Relaxed structures from a DFT study of an O vacancy near the interface of amorphous Al2O3 on amorphous In3GaZn2O8

They can include metastable forms and reference structures, such as a clean host or a free molecule. Learned potentials proposed many of the starting structures, and made any amorphous part.

A reaction's end (Al52Ga10H2In30O157Zn20), relaxed in r2SCAN:
271
Lattice="11 0 0 0 11 0 0 0 26.1985" pbc="T T T"
O 7.55 9.481 0.241
O 0.34 10.077 0.205
In 8.239 3.524 0.399
In 2.552 3.737 0.646
O 5.541 7.165 0.623
Zn 6.96 0.248 0.816
Zn 3.608 0.333 0.777
O 9.229 5.188 0.994
Ga 5.725 5.271 1.048
O 5.972 3.19 1.149
In 3.467 7.452 1.109
In 9.408 9.125 1.074
O 1.321 7.74 1.157
O 3.849 5.215 1.42
In 0.09 6.037 1.407
Zn 0.044 2.401 1.63
O 9.175 2.235 1.701
O 3.275 9.67 1.739
O 3.286 2.028 1.913
Zn 1.339 9.731 1.958
O 1.041 3.956 2.265
O 5.851 0.106 2.415
O 9.451 7.493 2.379
O 0.86 0.782 2.582
O 8.852 10.532 2.563
O 6.526 5.629 2.744
Zn 8.456 5.735 2.701
In 5.323 2.111 2.784
O 3.943 7.253 3.171
Zn 4.109 5.171 3.425
Ga 10.312 0.085 3.536
Ga 2.339 1.539 3.481
Zn 8.86 2.728 3.524
O 0.574 6.5 3.592
O 0.234 9.431 3.612
In 4.279 9.452 3.572
O 7.153 1.968 3.925
O 9.435 4.506 3.987
Ga 10.197 7.724 4.088
In 7.258 10.709 4.136
O 4.696 3.507 4.201
O 6.15 8.932 4.214
O 3.568 0.378 4.267
In 0.642 4.422 4.301
Zn 2.313 7.106 4.292
O 10.049 1.525 4.607
In 6.396 6.885 4.551
O 2.643 5.27 4.826
O 1.768 2.568 4.901
O 8.531 7.126 4.964
O 2.928 8.72 5.205
Zn 1.163 9.485 5.36
O 8.874 10.186 5.524
In 6.296 2.875 5.613
O 6.843 4.992 5.657
O 10.838 8.084 5.865
Zn 4.317 0.494 6.044
O 6.363 0.506 5.985
In 8.947 4.996 6.031
In 3.123 3.877 6.214
O 5.104 6.895 6.216
O 0.089 4.83 6.28
In 9.16 1.049 6.471
Zn 1.143 1.598 6.53
O 4.506 2.362 6.629
O 8.127 2.952 6.712
In 8.884 8.414 6.78
O 1.123 10.662 6.832
Zn 0.381 6.547 7.043
In 3.855 8.234 7.103
Zn 5.836 5.472 7.284
O 10.59 1.994 7.554
O 9.354 6.447 7.612
O 4.307 10.283 7.588
O 2.108 2.816 7.768
O 1.744 7.727 7.835
O 7.158 8.731 7.865
O 4.142 4.694 8.032
In 6.436 10.748 7.992
Ga 0.923 9.477 8.198
O 8.347 0.58 8.388
In 3.967 2.475 8.725
In 7.753 2.792 8.794
O 10.17 9.197 8.819
O 5.936 1.701 8.947
O 6.82 4.821 8.866
O 4.412 7.946 9.148
In 0.415 2.941 9.163
Zn 8.59 5.658 9.192
O 9.448 3.919 9.645
O 1.899 9.569 9.746
Zn 2.149 7.545 9.823
In 6.52 8.096 9.757
In 3.977 10.084 9.851
O 3.222 1.025 10.039
In 4.665 5.279 9.977
O 6.112 10.134 10.142
In 9.315 0.134 10.158
O 10.973 1.27 10.421
O 1.76 3.86 10.443
O 8.426 7.214 10.391
Ga 10.06 8.104 10.365
O 4.575 3.307 10.699
O 0.406 6.934 10.689
Zn 5.944 1.683 10.918
O 7.994 1.787 10.873
Zn 1.559 0.278 10.974
O 3.097 6.379 11.024
O 5.928 6.488 11.082
Ga 2.964 2.931 11.604
O 9.66 9.533 11.555
In 9.058 3.344 11.675
In 1.338 5.389 11.906
O 3.893 9.509 11.98
H 1.212 10.113 12.129
Zn 7.691 6.646 12.212
In 4.463 7.452 12.29
O 2.206 1.513 12.443
O 10.807 3.762 12.539
O 5.47 1.164 12.668
O 7.936 4.759 12.692
Zn 5.609 10.255 12.738
O 6.309 8.403 12.766
O 2.926 4.288 12.871
Ga 9.935 8.983 13.319
In 2.375 9.491 13.522
H 10.272 1.244 13.576
O 8.751 7.581 13.603
Ga 0.93 1.479 13.7
O 0.574 8.389 13.867
O 0.718 5.692 13.975
O 3.344 7.533 13.97
Ga 6.022 1.954 14.198
Al 10.907 4.192 14.231
O 5.76 3.801 14.278
Al 7.56 4.223 14.338
O 7.871 2.379 14.35
Zn 3.951 4.482 14.375
O 1.381 10.997 14.641
In 7.162 8.521 14.654
O 6.391 10.481 14.673
O 0.931 2.913 14.836
O 9.428 9.968 14.861
Al 0.71 7.073 14.998
O 9.427 4.45 15.177
In 9.207 1.056 15.329
O 7.281 5.694 15.422
O 3.087 9.378 15.687
Al 3.632 7.65 15.802
O 5.323 1.583 15.94
O 4.079 5.774 15.887
Al 8.954 5.992 16.04
O 10.21 7.242 15.972
O 5.63 7.698 15.969
O 1.937 6.848 16.201
Al 6.162 0.053 16.309
O 3.039 3.526 16.317
Al 9.794 8.968 16.345
Al 1.879 10.518 16.28
Al 5.768 5.882 16.444
Al 1.272 2.65 16.596
Al 2.419 5.192 16.71
O 8.095 8.489 16.668
O 7.84 0.398 16.83
O 10.416 2.054 16.765
O 2.105 1.14 16.912
Al 4.572 2.862 16.967
O 0.31 9.738 16.954
O 0.654 4.339 17.065
O 5.731 4.201 17.263
Al 9.789 3.617 17.387
O 5.506 9.856 17.417
Al 6.542 8.292 17.523
O 8.89 5.193 17.622
O 8.042 2.901 17.813
O 3.856 7.75 17.872
O 6.618 6.436 18.002
Al 7.26 4.465 18.15
O 2.604 10.254 18.235
Al 7.912 1.254 18.374
Al 4.093 9.399 18.357
O 4.223 2.034 18.465
O 2.561 5.318 18.464
Al 2.555 1.137 18.73
Al 0.843 9.642 18.687
O 1.44 2.6 18.785
Al 2.707 6.98 18.962
Al 1.103 4.403 19.088
O 6.471 0.635 19.19
O 10.202 3.516 19.188
O 1.323 8.019 19.175
O 6.822 8.58 19.275
O 10.149 9.125 19.285
O 9.325 0.911 19.385
Al 10.886 1.876 19.528
O 0.039 5.786 19.463
O 0.797 0.239 19.558
Al 7.204 6.849 19.724
O 7.485 4.763 19.9
Al 9.427 5.069 19.948
Al 10.656 7.47 19.922
Al 5.07 1.578 19.987
O 8.915 6.842 20.055
O 4.522 9.392 20.154
Al 6.366 10.032 20.311
Al 9.463 10.379 20.278
O 3.339 0.919 20.422
O 3.417 6.815 20.565
O 1.828 4.337 20.904
O 5.917 6.431 20.892
O 5.899 2.869 20.98
O 7.958 10.247 21.092
O 0.432 1.934 21.27
Al 6.121 4.671 21.331
Al 4.809 7.803 21.314
O 5.552 0.4 21.403
Al 0.944 0.222 21.47
Al 3.777 10.513 21.495
O 9.823 4.663 21.633
O 0.131 7.464 21.639
O 2.062 9.851 21.55
Al 2.926 5.525 21.652
O 10.402 10.434 21.747
O 6.148 8.822 21.989
Al 1.356 3.124 22.094
O 4.346 4.604 22.213
Al 6.49 1.711 22.314
Al 1.683 8.182 22.399
Al 0.089 5.782 22.53
O 3.603 8.3 22.598
O 8.154 2.305 22.691
Al 7.537 9.6 22.676
O 7.165 4.872 22.839
O 1.866 6.327 22.813
O 2.747 2.436 23.008
Al 8.802 4.108 22.974
O 0.619 4.067 23.34
O 3.962 10.932 23.306
O 1.001 0.448 23.438
Al 10.429 10.014 23.44
Al 4.123 3.426 23.52
O 8.958 8.914 23.484
O 7.01 0.103 23.584
O 5.567 2.411 23.694
O 9.795 5.9 23.778
Al 2.636 0.884 23.89
O 0.729 8.832 23.868
O 4.97 6.441 24.087
Al 6.52 5.77 24.243
Al 4.111 7.911 24.223
Al 8.521 1.513 24.265
Al 9.213 7.389 24.428
Al 5.39 10.804 24.36
O 9.814 0.334 24.575
O 9.32 3.366 24.602
O 5.351 9.102 24.83
O 7.518 7.123 24.852
Al 0.046 3.862 24.972
O 3.981 3.396 25.302
Al 0.515 0.618 25.364
O 2.785 8.046 25.354
O 2.333 0.629 25.566
Al 5.659 2.587 25.596
O 6.562 4.611 25.58
Al 0.995 8.416 25.628
O 7.438 1.79 25.657
O 5.165 0.77 25.834
O 10.24 7.777 25.8
Al 6.516 8.218 25.84
O 0.443 2.342 25.865
O 1.002 4.965 25.969

A reaction's end (Al52Ga10In30O157Zn20), relaxed in r2SCAN:
269
Lattice="11 0 0 0 11 0 0 0 26.1985" pbc="T T T"
O 7.551 9.48 0.238
O 0.354 10.083 0.211
In 8.258 3.529 0.381
In 2.557 3.747 0.629
O 5.557 7.164 0.631
Zn 6.952 0.239 0.821
Zn 3.61 0.334 0.772
O 9.226 5.194 1.02
O 5.976 3.196 1.144
Ga 5.733 5.268 1.051
In 3.481 7.458 1.114
In 9.408 9.131 1.074
O 1.331 7.743 1.168
O 3.852 5.221 1.416
In 0.088 6.048 1.411
Zn 0.048 2.44 1.618
O 9.182 2.251 1.708
O 3.272 9.678 1.746
O 3.281 2.038 1.902
Zn 1.337 9.728 1.968
O 1.042 3.988 2.273
O 5.837 0.111 2.422
O 9.434 7.51 2.397
O 0.852 0.808 2.562
O 8.831 10.54 2.558
Zn 8.44 5.753 2.714
In 5.323 2.12 2.772
O 6.511 5.63 2.764
O 3.93 7.258 3.187
Zn 4.088 5.171 3.42
Ga 10.307 0.118 3.489
Ga 2.326 1.568 3.468
Zn 8.846 2.739 3.527
O 0.55 6.523 3.614
O 0.218 9.459 3.627
In 4.252 9.467 3.589
O 7.142 1.974 3.937
O 9.413 4.514 4.013
Ga 10.168 7.745 4.109
In 7.232 10.712 4.142
O 4.676 3.504 4.182
O 6.119 8.937 4.231
O 3.517 0.384 4.276
In 0.617 4.448 4.311
Zn 2.293 7.123 4.298
O 10.021 1.512 4.606
In 6.357 6.892 4.574
O 2.632 5.287 4.833
O 1.738 2.589 4.891
O 8.499 7.133 4.984
O 2.893 8.735 5.221
Zn 1.128 9.51 5.385
In 6.253 2.897 5.604
O 8.797 10.181 5.565
O 6.794 5.016 5.69
O 10.798 8.112 5.889
O 6.288 0.514 5.976
In 8.915 5.005 6.046
Zn 4.256 0.538 6.05
In 3.063 3.905 6.239
O 0.079 4.865 6.303
O 5.079 6.938 6.273
In 9.104 1.058 6.46
Zn 1.103 1.598 6.499
O 4.466 2.408 6.633
O 8.072 2.963 6.719
In 8.825 8.42 6.812
O 1.115 10.673 6.878
Zn 0.338 6.587 7.067
In 3.818 8.284 7.125
Zn 5.772 5.479 7.316
O 10.543 2.041 7.484
O 9.301 6.447 7.632
O 4.226 10.339 7.623
O 2.062 2.804 7.757
O 1.715 7.783 7.879
O 7.085 8.749 7.906
In 6.366 10.768 7.984
O 4.08 4.72 8.087
Ga 0.869 9.494 8.239
O 8.288 0.58 8.376
In 3.918 2.512 8.73
In 7.694 2.78 8.802
O 10.106 9.173 8.79
O 5.874 1.699 8.939
O 6.753 4.805 8.9
In 0.326 2.99 9.106
Zn 8.528 5.647 9.21
O 4.291 8.054 9.22
O 9.373 3.903 9.652
Zn 2.184 7.514 9.833
In 6.466 8.141 9.805
O 1.755 9.641 9.87
In 3.899 10.123 9.894
O 3.167 1.08 10.084
In 4.691 5.182 10.06
In 9.187 0.077 10.164
O 6.046 10.179 10.183
O 10.789 1.31 10.342
Ga 10.079 8.058 10.333
O 1.748 3.737 10.416
O 8.407 7.24 10.37
O 0.425 6.875 10.615
O 4.534 3.232 10.739
Zn 1.398 0.389 10.756
Zn 5.896 1.665 10.937
O 7.916 1.733 10.884
O 3.111 6.322 11.06
O 5.917 6.502 11.071
O 9.812 9.524 11.525
Ga 2.878 2.708 11.611
In 9.046 3.237 11.699
In 1.359 5.287 11.858
O 3.768 9.516 12.01
Zn 7.711 6.57 12.153
In 4.455 7.451 12.296
O 1.902 1.299 12.389
O 10.79 3.787 12.483
O 7.873 4.699 12.603
O 5.332 1.166 12.687
O 6.277 8.451 12.723
Zn 5.586 10.273 12.761
O 2.881 4.088 12.853
Ga 9.959 8.914 13.293
O 8.743 7.529 13.504
Ga 0.62 1.346 13.734
O 0.675 8.372 13.703
In 2.514 9.482 13.676
O 0.801 5.653 13.935
O 3.4 7.521 14.01
Ga 5.986 1.987 14.175
Al 10.952 4.158 14.187
O 7.822 2.391 14.26
O 5.719 3.83 14.266
Al 7.545 4.219 14.279
Zn 3.866 4.389 14.385
In 7.205 8.506 14.616
O 6.383 10.438 14.648
O 1.424 10.928 14.635
O 0.974 2.87 14.78
O 9.406 9.84 14.81
Al 0.779 7.067 14.909
O 9.441 4.455 15.058
In 9.312 1.075 15.151
O 7.304 5.691 15.368
O 10.251 7.229 15.85
O 3.142 9.363 15.758
O 5.34 1.565 15.919
O 4.09 5.754 15.89
Al 3.678 7.615 15.851
Al 8.998 5.962 15.961
O 5.661 7.676 15.953
O 1.951 6.849 16.176
Al 6.22 0.049 16.276
O 3.064 3.517 16.286
Al 9.816 8.933 16.315
Al 1.899 10.506 16.316
Al 5.798 5.85 16.402
Al 1.266 2.637 16.545
O 7.907 0.42 16.736
Al 2.422 5.183 16.704
O 8.131 8.435 16.659
O 10.461 2.061 16.807
O 2.115 1.14 16.906
Al 4.602 2.854 16.941
O 0.33 9.705 16.946
O 0.694 4.336 17.048
O 5.772 4.18 17.23
Al 9.813 3.595 17.413
O 5.556 9.848 17.394
Al 6.574 8.265 17.502
O 8.924 5.181 17.552
O 8.074 2.901 17.823
O 3.886 7.743 17.869
O 6.643 6.408 17.983
Al 7.295 4.469 18.125
O 2.627 10.252 18.228
Al 7.968 1.232 18.307
Al 4.128 9.404 18.328
O 4.256 2.031 18.442
O 2.585 5.318 18.458
Al 2.584 1.149 18.719
Al 0.86 9.63 18.686
O 1.478 2.601 18.813
Al 2.737 6.976 18.964
Al 1.134 4.396 19.088
O 6.519 0.623 19.153
O 10.23 3.521 19.205
O 1.354 8.013 19.177
O 6.847 8.559 19.258
O 10.176 9.112 19.289
O 9.353 0.897 19.364
Al 10.914 1.868 19.505
O 0.064 5.78 19.464
O 0.821 0.228 19.555
Al 7.232 6.83 19.706
O 7.519 4.765 19.883
Al 10.683 7.462 19.924
Al 5.116 1.571 19.952
Al 9.457 5.063 19.969
O 8.942 6.833 20.055
O 4.553 9.39 20.136
Al 6.401 10.025 20.28
Al 9.488 10.375 20.268
O 3.384 0.916 20.399
O 3.445 6.81 20.566
O 1.85 4.343 20.91
O 5.944 6.425 20.883
O 5.924 2.869 20.962
O 7.983 10.231 21.08
O 0.448 1.926 21.263
Al 6.143 4.67 21.318
Al 4.836 7.801 21.306
O 5.593 0.397 21.379
Al 0.958 0.217 21.458
Al 3.808 10.516 21.474
O 0.162 7.456 21.64
O 2.09 9.857 21.554
O 9.84 4.662 21.655
Al 2.951 5.525 21.657
O 10.421 10.426 21.743
O 6.168 8.817 21.989
Al 1.375 3.116 22.084
O 4.371 4.599 22.212
Al 6.502 1.715 22.292
Al 1.708 8.181 22.4
Al 0.12 5.779 22.545
O 3.625 8.295 22.594
O 8.168 2.287 22.688
Al 7.562 9.589 22.664
O 7.185 4.862 22.833
O 1.898 6.327 22.823
O 2.766 2.42 22.994
Al 8.807 4.069 22.966
O 0.653 4.061 23.339
O 3.991 10.934 23.291
O 1.009 0.439 23.44
Al 10.454 10.015 23.438
Al 4.138 3.413 23.509
O 8.982 8.912 23.483
O 7.042 0.093 23.589
O 5.585 2.401 23.685
O 9.854 5.909 23.809
Al 2.65 0.869 23.876
O 0.747 8.826 23.873
O 4.993 6.44 24.094
Al 6.542 5.765 24.237
Al 4.124 7.906 24.221
Al 8.502 1.464 24.257
Al 9.239 7.392 24.434
Al 5.41 10.8 24.355
O 9.825 0.327 24.579
O 9.33 3.37 24.599
O 7.54 7.119 24.85
O 5.362 9.099 24.829
Al 0.053 3.877 24.96
O 3.995 3.394 25.292
Al 0.528 0.625 25.362
O 2.801 8.046 25.36
O 2.348 0.629 25.555
Al 5.671 2.587 25.591
O 6.579 4.61 25.578
Al 1.009 8.42 25.634
O 7.447 1.787 25.66
O 5.177 0.766 25.832
O 10.251 7.785 25.818
Al 6.527 8.21 25.834
O 0.458 2.354 25.861
O 1.003 4.973 25.972

A reaction's end (Al52Ga10H2In30O157Zn20), relaxed in HSE06:
271
Lattice="11 0 0 0 11 0 0 0 26.1985" pbc="T T T"
O 7.548 9.474 0.234
O 0.343 10.071 0.206
In 8.259 3.535 0.376
In 2.582 3.752 0.642
O 5.542 7.186 0.614
Zn 6.946 0.231 0.808
Zn 3.61 0.334 0.765
O 9.243 5.179 1.03
Ga 5.74 5.298 1.042
O 5.991 3.2 1.128
In 3.476 7.468 1.102
O 1.326 7.72 1.143
In 9.394 9.113 1.063
O 3.866 5.225 1.409
In 0.097 6.028 1.401
Zn 0.057 2.431 1.605
O 9.187 2.269 1.701
O 3.267 9.675 1.75
O 3.289 2.036 1.905
Zn 1.331 9.722 1.955
O 1.055 3.979 2.275
O 5.847 0.131 2.418
O 9.451 7.508 2.381
O 0.855 0.808 2.567
O 8.838 10.52 2.556
In 5.348 2.129 2.748
Zn 8.45 5.752 2.715
O 6.515 5.667 2.752
O 3.91 7.259 3.165
Zn 4.091 5.158 3.414
Ga 10.308 0.108 3.478
Ga 2.334 1.56 3.47
Zn 8.855 2.717 3.528
O 0.551 6.508 3.6
In 4.228 9.45 3.594
O 0.224 9.456 3.621
O 7.144 1.968 3.942
O 9.415 4.501 4.014
Ga 10.178 7.742 4.088
In 7.223 10.712 4.139
O 4.701 3.488 4.155
O 6.101 8.944 4.208
O 3.492 0.354 4.285
In 0.62 4.443 4.302
Zn 2.297 7.096 4.292
O 10.018 1.483 4.61
In 6.37 6.908 4.572
O 2.643 5.262 4.838
O 1.739 2.585 4.888
O 8.496 7.141 4.956
O 2.886 8.71 5.221
Zn 1.129 9.501 5.388
In 6.251 2.9 5.59
O 8.77 10.192 5.575
O 6.798 5.015 5.678
O 10.782 8.112 5.869
Zn 4.272 0.543 6.042
O 6.293 0.519 5.98
In 8.913 4.998 6.027
In 3.04 3.893 6.255
O 0.072 4.876 6.277
O 5.094 6.953 6.261
In 9.092 1.062 6.464
Zn 1.087 1.596 6.5
O 4.467 2.422 6.623
O 8.055 2.959 6.718
In 8.819 8.42 6.783
O 1.103 10.669 6.877
Zn 0.317 6.596 7.054
In 3.82 8.283 7.11
Zn 5.765 5.473 7.298
O 10.526 2.069 7.467
O 9.278 6.445 7.596
O 4.242 10.324 7.605
O 2.064 2.793 7.768
O 1.709 7.784 7.863
O 7.096 8.754 7.881
In 6.372 10.77 7.98
O 4.077 4.714 8.082
Ga 0.872 9.492 8.239
O 8.288 0.579 8.386
In 3.926 2.497 8.723
In 7.687 2.793 8.793
O 10.116 9.163 8.782
O 5.878 1.704 8.944
O 6.747 4.808 8.89
In 0.317 2.98 9.102
Zn 8.517 5.665 9.189
O 4.283 8.045 9.188
O 9.377 3.924 9.635
In 6.451 8.128 9.749
Zn 2.166 7.514 9.82
O 1.775 9.633 9.857
In 3.91 10.105 9.877
In 4.665 5.192 10.045
O 3.199 1.056 10.066
O 6.035 10.146 10.142
In 9.208 0.104 10.159
O 10.832 1.275 10.285
Ga 10.071 8.065 10.327
O 1.706 3.757 10.42
O 8.394 7.254 10.361
O 0.41 6.873 10.611
O 4.497 3.249 10.725
Zn 1.441 0.388 10.756
O 7.93 1.809 10.845
Zn 5.885 1.689 10.941
O 5.884 6.527 11.031
O 3.098 6.329 11.051
O 9.853 9.53 11.511
Ga 2.846 2.758 11.613
In 9.009 3.334 11.678
In 1.333 5.304 11.856
O 3.753 9.515 12.026
Zn 7.665 6.633 12.161
In 4.434 7.451 12.284
O 1.893 1.344 12.378
H 7.891 10.46 12.431
O 10.763 3.778 12.49
H 7.831 0.192 12.566
O 7.848 4.75 12.624
O 5.369 1.172 12.699
O 6.239 8.412 12.772
Zn 5.525 10.259 12.829
O 2.868 4.132 12.851
Ga 9.962 8.937 13.299
O 8.723 7.585 13.502
O 0.668 8.377 13.726
In 2.511 9.445 13.703
Ga 0.646 1.361 13.758
O 0.755 5.667 13.912
O 3.409 7.509 14.016
Ga 5.981 2.005 14.195
Al 10.938 4.159 14.188
O 7.814 2.406 14.266
O 5.711 3.842 14.28
Al 7.537 4.231 14.292
Zn 3.855 4.393 14.398
In 7.186 8.502 14.645
O 1.478 10.941 14.628
O 6.332 10.406 14.693
O 0.983 2.897 14.796
O 9.421 9.859 14.819
Al 0.759 7.059 14.915
O 9.434 4.461 15.066
In 9.329 1.101 15.153
O 7.304 5.691 15.392
O 3.131 9.343 15.774
O 5.341 1.572 15.932
O 4.09 5.752 15.914
O 10.235 7.231 15.855
Al 3.671 7.6 15.863
Al 8.996 5.956 15.978
O 5.658 7.667 15.979
O 1.942 6.826 16.166
Al 6.217 0.054 16.301
O 3.068 3.52 16.301
Al 9.812 8.941 16.31
Al 1.903 10.508 16.321
Al 5.796 5.85 16.424
Al 1.262 2.645 16.562
O 7.904 0.446 16.731
Al 2.423 5.18 16.725
O 8.125 8.456 16.663
O 10.463 2.075 16.819
O 2.108 1.143 16.914
O 0.331 9.704 16.945
Al 4.605 2.859 16.956
O 0.698 4.34 17.069
O 5.777 4.182 17.248
Al 9.818 3.599 17.436
O 5.555 9.847 17.415
Al 6.574 8.265 17.515
O 8.933 5.182 17.569
O 8.083 2.912 17.844
O 3.872 7.739 17.879
O 6.652 6.405 17.995
Al 7.301 4.477 18.137
O 2.625 10.256 18.227
Al 7.972 1.241 18.309
Al 4.121 9.399 18.329
O 4.256 2.031 18.45
O 2.581 5.321 18.475
Al 2.586 1.15 18.723
Al 0.859 9.631 18.684
O 1.481 2.602 18.819
Al 2.73 6.977 18.979
Al 1.128 4.398 19.097
O 6.524 0.631 19.151
O 10.242 3.526 19.22
O 1.352 8.018 19.184
O 6.839 8.551 19.268
O 10.179 9.115 19.288
O 9.36 0.901 19.358
Al 10.921 1.868 19.506
O 0.065 5.785 19.471
O 0.821 0.227 19.556
Al 7.233 6.826 19.718
O 7.52 4.775 19.894
Al 10.683 7.466 19.928
Al 5.12 1.571 19.956
Al 9.46 5.072 19.971
O 8.944 6.837 20.056
O 4.548 9.392 20.135
Al 6.397 10.027 20.277
Al 9.494 10.381 20.261
O 3.388 0.915 20.398
O 3.448 6.809 20.574
O 1.849 4.348 20.92
O 5.945 6.426 20.895
O 5.923 2.874 20.97
O 7.986 10.235 21.064
O 0.459 1.925 21.262
Al 6.145 4.672 21.332
Al 4.838 7.806 21.306
O 5.599 0.404 21.374
Al 0.96 0.216 21.455
Al 3.809 10.517 21.469
O 0.162 7.459 21.641
O 2.092 9.861 21.556
O 9.845 4.665 21.651
Al 2.951 5.528 21.667
O 10.421 10.432 21.737
O 6.167 8.833 21.977
Al 1.371 3.121 22.087
O 4.367 4.599 22.228
Al 6.512 1.722 22.295
Al 1.706 8.183 22.398
Al 0.116 5.782 22.536
O 3.623 8.299 22.589
Al 7.56 9.607 22.649
O 8.168 2.314 22.698
O 7.183 4.872 22.845
O 1.89 6.332 22.823
O 2.756 2.426 23.008
Al 8.822 4.114 22.986
O 0.643 4.065 23.339
O 3.99 10.945 23.278
O 1.006 0.437 23.434
Al 10.449 10.017 23.427
Al 4.138 3.406 23.514
O 8.974 8.922 23.466
O 7.04 0.106 23.571
O 5.582 2.394 23.688
O 9.818 5.911 23.776
Al 2.645 0.865 23.868
O 0.741 8.83 23.866
O 4.994 6.463 24.094
Al 6.536 5.781 24.239
Al 4.121 7.924 24.218
Al 8.518 1.492 24.253
Al 5.412 10.819 24.334
Al 9.23 7.402 24.411
O 9.824 0.331 24.564
O 9.341 3.376 24.608
O 7.535 7.138 24.835
O 5.359 9.12 24.813
Al 0.073 3.84 24.963
Al 0.53 0.604 25.348
O 4.003 3.389 25.296
O 2.798 8.057 25.356
O 2.347 0.602 25.542
O 7.451 1.798 25.648
Al 5.675 2.577 25.589
O 6.591 4.646 25.593
Al 0.999 8.419 25.624
O 5.182 0.763 25.825
O 10.241 7.789 25.794
Al 6.516 8.221 25.812
O 0.46 2.322 25.852
O 1.013 4.933 25.98
